Relaxed structures: R-3m PtTe(0001) on Fm-3m Na2Se(111)

4 cells of PtTe(0001) on 3 of Na2Se(111), with [11-20] along [1-21]; the film is strained by +4.2% and +4.2% in the plane and −4.7% along its normal. The learned potential PET-MAD placed the film on the substrate, for up to three pairs of terminations. DFT then relaxed up to 6 Å on each side of the interface, with the rest of the substrate held and the rest of the film rigid, and the same atoms of each slab alone.

The interface (30 Na, 16 Pt, 15 Se and 16 Te atoms), relaxed in r2SCAN+rVV10:
77
Lattice="0 8.2494 0 -7.1441 -4.1247 0 0 0 44.8" pbc="T T F"
Na -4.758 -2.748 7.226
Na -7.14 1.377 7.226
Na -2.377 1.377 7.226
Se -7.138 -1.374 8.098
Se -4.756 2.751 8.098
Se -2.375 6.876 8.098
Na -7.134 -4.118 9.12
Na -4.753 0.006 9.12
Na -2.372 4.131 9.12
Na -2.387 -1.378 11.046
Na -4.768 2.747 11.046
Na -0.005 2.747 11.046
Se -4.763 0 12.021
Se 0 0 12.021
Se -2.381 4.125 12.021
Na -4.763 -2.75 12.993
Na -2.381 1.375 12.993
Na 0 5.5 12.993
Na -4.763 0 14.938
Na 0 0 14.938
Na -2.381 4.125 14.938
Se -4.763 -2.75 15.91
Se -2.381 1.375 15.91
Se 0 5.5 15.91
Na -2.381 -1.375 16.882
Na -4.763 2.75 16.882
Na 0 2.75 16.882
Na -4.763 -2.75 18.827
Na -2.381 1.375 18.827
Na 0 5.5 18.827
Se -2.381 -1.375 19.799
Se -4.763 2.75 19.799
Se 0 2.75 19.799
Na -4.762 -0.004 20.784
Na -0.002 0.001 20.778
Na -2.381 4.129 20.782
Na -2.385 -1.363 22.736
Na -4.748 2.737 22.719
Na -0.01 2.753 22.732
Se -4.755 -0.005 23.714
Se -0.009 0.002 23.715
Se -2.38 4.13 23.708
Na -7.108 1.387 24.627
Na -4.771 5.455 24.598
Na -2.412 1.416 24.724
Te -4.476 -1.651 27.508
Te -0.902 0.373 27.489
Te -4.491 2.455 27.451
Te -0.913 4.505 27.497
Pt -5.666 0.416 28.631
Pt -2.106 2.452 28.607
Pt -5.66 4.527 28.617
Pt -2.088 6.58 28.631
Pt -6.854 -1.65 30.019
Pt -3.264 0.414 30.029
Pt -6.852 2.471 30.032
Pt -3.288 4.534 30.029
Te -4.467 -1.64 31.182
Te -0.885 0.422 31.185
Te -4.464 2.477 31.179
Te -0.898 4.541 31.186
Te -5.568 0.572 33.924
Te -1.996 2.634 33.924
Te -5.568 4.697 33.924
Te -1.996 6.759 33.924
Pt -6.76 -1.491 35.081
Pt -3.188 0.572 35.081
Pt -6.76 2.634 35.081
Pt -3.188 4.696 35.081
Pt -4.38 -1.489 36.507
Pt -0.808 0.573 36.507
Pt -4.38 2.635 36.507
Pt -0.808 4.698 36.507
Te -5.57 0.573 37.622
Te -1.998 2.635 37.622
Te -5.57 4.698 37.622
Te -1.998 6.76 37.622

The strained slab of R-3m PtTe(0001) alone (16 Pt and 16 Te atoms), relaxed in r2SCAN+rVV10:
32
Lattice="0 8.2494 0 -7.1441 -4.1247 0 0 0 24" pbc="T T F"
Te -4.498 -1.696 6.919
Te -0.926 0.367 6.919
Te -4.498 2.429 6.919
Te -0.926 4.491 6.919
Pt -5.685 0.375 8.055
Pt -2.113 2.437 8.055
Pt -5.685 4.5 8.055
Pt -2.113 6.562 8.055
Pt -6.876 -1.688 9.463
Pt -3.304 0.375 9.464
Pt -6.876 2.437 9.464
Pt -3.304 4.499 9.464
Te -4.492 -1.68 10.624
Te -0.92 0.382 10.624
Te -4.492 2.445 10.624
Te -0.92 4.507 10.624
Te -5.649 0.424 13.338
Te -2.077 2.486 13.338
Te -5.649 4.549 13.338
Te -2.077 6.611 13.338
Pt -6.84 -1.639 14.494
Pt -3.268 0.423 14.494
Pt -6.84 2.486 14.494
Pt -3.268 4.548 14.494
Pt -4.461 -1.637 15.92
Pt -0.889 0.425 15.92
Pt -4.461 2.487 15.92
Pt -0.889 4.55 15.92
Te -5.651 0.425 17.036
Te -2.079 2.487 17.036
Te -5.651 4.55 17.036
Te -2.079 6.612 17.036
